Relaxed surfaces of SrCd2Ca3O6 (C2/m)

Miller indices refer to the conventional cell with roughly a = 5.9 Å, b = 10.2 Å, c = 5.9 Å, beta = 109.5°. A slab's termination, or an adsorbate's site, needn't be the most stable one. Unless it was free, the lattice is the bulk crystal's, which may come from another functional.

A (131) slab (9 Ca, 6 Cd, 18 O and 3 Sr atoms), relaxed in r2SCAN:
36
Lattice="7.6203 0 0 3.0108 9.1508 0 0 0 20.3616" pbc="T T F"
Sr 6.84 5.333 7.632
O 0.057 0.023 7.713
Ca 5.324 0.778 7.761
O 6.076 2.981 7.839
O 1.585 4.545 7.811
O 4.5 6.137 7.843
Ca 2.326 6.88 7.779
O 7.627 7.701 7.789
O 3.029 1.526 7.855
Cd 0.781 2.27 7.895
Ca 3.766 3.786 7.877
Cd 5.321 8.433 7.889
O 5.264 0.761 10.104
O 9.827 6.812 10.09
Ca 7.56 7.625 10.142
Sr 0 0 10.181
Ca 3.071 1.526 10.219
Cd 6.077 3.067 10.178
O 3.774 3.8 10.186
Ca 1.505 4.575 10.181
O 6.857 5.35 10.176
Cd 4.554 6.084 10.184
O 0.804 2.339 10.271
O 5.367 8.389 10.258
Cd 5.31 0.718 12.473
O 6.131 3.014 12.518
Ca 6.866 5.365 12.485
O 4.556 6.17 12.522
Cd 9.85 6.88 12.467
O 7.602 7.625 12.506
O 3.004 1.449 12.572
Ca 8.306 2.271 12.583
O 9.046 4.606 12.551
Ca 5.307 8.373 12.601
O 10.574 9.128 12.649
Sr 3.792 3.818 12.729

A (131) slab with H added as an adsorbate (9 Ca, 6 Cd, 1 H, 18 O and 3 Sr atoms), relaxed in r2SCAN with the first 24 atoms held:
37
Lattice="7.6203 0 0 3.0108 9.1508 0 0 0 20.3616" pbc="T T F"
Sr 6.84 5.333 6.382
O 0.057 0.023 6.463
Ca 5.324 0.778 6.511
Ca 2.326 6.88 6.529
O 7.627 7.701 6.539
O 3.029 1.526 6.605
Cd 0.781 2.27 6.645
O 6.076 2.981 6.589
Ca 3.766 3.786 6.627
O 1.585 4.545 6.561
O 4.5 6.137 6.593
Cd 5.321 8.433 6.639
O 9.827 6.812 8.84
Sr 0 0 8.931
O 5.264 0.761 8.854
Cd 6.077 3.067 8.928
O 3.774 3.8 8.936
Ca 1.505 4.575 8.931
O 6.857 5.35 8.926
Cd 4.554 6.084 8.934
Ca 7.56 7.625 8.892
Ca 3.071 1.526 8.969
O 0.804 2.339 9.021
O 5.367 8.389 9.008
Ca 6.848 5.348 11.232
Cd 9.811 6.739 11.223
O 7.629 7.603 11.244
Cd 5.17 0.795 11.263
O 2.947 1.476 11.299
Ca 8.347 2.37 11.327
O 6.14 3.03 11.257
O 9.037 4.565 11.289
O 4.558 6.175 11.265
Ca 5.417 8.341 11.36
O 0.133 0.011 11.531
Sr 3.811 3.824 11.505
H 10.384 9.035 12.413

A (131) slab with H added as an adsorbate (9 Ca, 6 Cd, 1 H, 18 O and 3 Sr atoms, net moment 1 μB), relaxed in r2SCAN with the first 24 atoms held:
37
Lattice="7.6203 0 0 3.0108 9.1508 0 0 0 20.3616" pbc="T T F"
Sr 6.84 5.333 6.382
O 0.057 0.023 6.463
Ca 5.324 0.778 6.511
Ca 2.326 6.88 6.529
O 7.627 7.701 6.539
O 3.029 1.526 6.605
Cd 0.781 2.27 6.645
O 6.076 2.981 6.589
Ca 3.766 3.786 6.627
O 1.585 4.545 6.561
O 4.5 6.137 6.593
Cd 5.321 8.433 6.639
O 9.827 6.812 8.84
Sr 0 0 8.931
O 5.264 0.761 8.854
Cd 6.077 3.067 8.928
O 3.774 3.8 8.936
Ca 1.505 4.575 8.931
O 6.857 5.35 8.926
Cd 4.554 6.084 8.934
Ca 7.56 7.625 8.892
Ca 3.071 1.526 8.969
O 0.804 2.339 9.021
O 5.367 8.389 9.008
O 6.154 3.095 11.232
Ca 6.852 5.338 11.229
Cd 9.817 6.747 11.192
O 7.645 7.546 11.232
O 2.921 1.48 11.287
Ca 8.333 2.358 11.32
O 9.05 4.568 11.292
O 4.518 6.181 11.266
Cd 5.128 0.812 11.404
Ca 5.436 8.332 11.356
Sr 3.811 3.816 11.496
O 3.216 9.084 11.512
H 10.275 9.131 12.302

A (131) slab with H added as an adsorbate (9 Ca, 6 Cd, 1 H, 18 O and 3 Sr atoms), relaxed in r2SCAN with the first 24 atoms held:
37
Lattice="7.6203 0 0 3.0108 9.1508 0 0 0 20.3616" pbc="T T F"
Sr 6.84 5.333 6.382
O 0.057 0.023 6.463
Ca 5.324 0.778 6.511
Ca 2.326 6.88 6.529
O 7.627 7.701 6.539
O 3.029 1.526 6.605
Cd 0.781 2.27 6.645
O 6.076 2.981 6.589
Ca 3.766 3.786 6.627
O 1.585 4.545 6.561
O 4.5 6.137 6.593
Cd 5.321 8.433 6.639
O 9.827 6.812 8.84
Sr 0 0 8.931
O 5.264 0.761 8.854
Cd 6.077 3.067 8.928
O 3.774 3.8 8.936
Ca 1.505 4.575 8.931
O 6.857 5.35 8.926
Cd 4.554 6.084 8.934
Ca 7.56 7.625 8.892
Ca 3.071 1.526 8.969
O 0.804 2.339 9.021
O 5.367 8.389 9.008
Cd 5.347 0.747 11.223
O 7.587 7.652 11.225
O 3.027 1.461 11.333
Ca 8.326 2.254 11.337
O 6.15 3.003 11.251
O 9.088 4.53 11.31
Ca 6.992 5.323 11.325
Cd 9.756 6.958 11.256
Ca 5.378 8.421 11.402
O 3.028 9.127 11.404
Sr 3.816 3.781 11.515
O 4.985 6.085 12.134
H 4.383 6.288 12.862

A (131) slab with H added as an adsorbate (9 Ca, 6 Cd, 1 H, 18 O and 3 Sr atoms, net moment 1 μB), relaxed in r2SCAN with the first 24 atoms held:
37
Lattice="7.6203 0 0 3.0108 9.1508 0 0 0 20.3616" pbc="T T F"
Sr 6.84 5.333 6.382
O 0.057 0.023 6.463
Ca 5.324 0.778 6.511
Ca 2.326 6.88 6.529
O 7.627 7.701 6.539
O 3.029 1.526 6.605
Cd 0.781 2.27 6.645
O 6.076 2.981 6.589
Ca 3.766 3.786 6.627
O 1.585 4.545 6.561
O 4.5 6.137 6.593
Cd 5.321 8.433 6.639
O 9.827 6.812 8.84
Sr 0 0 8.931
O 5.264 0.761 8.854
Cd 6.077 3.067 8.928
O 3.774 3.8 8.936
Ca 1.505 4.575 8.931
O 6.857 5.35 8.926
Cd 4.554 6.084 8.934
Ca 7.56 7.625 8.892
Ca 3.071 1.526 8.969
O 0.804 2.339 9.021
O 5.367 8.389 9.008
Cd 5.317 0.808 11.202
O 3.029 1.464 11.317
Ca 8.296 2.268 11.337
O 6.107 3.015 11.258
O 9.03 4.437 11.28
Ca 6.989 5.301 11.257
O 7.522 7.693 11.256
O 7.593 0.046 11.404
Ca 5.353 8.461 11.361
Sr 3.748 3.779 11.499
O 4.861 6.102 11.459
Cd 9.6 7.127 11.684
H 4.065 6.333 11.987
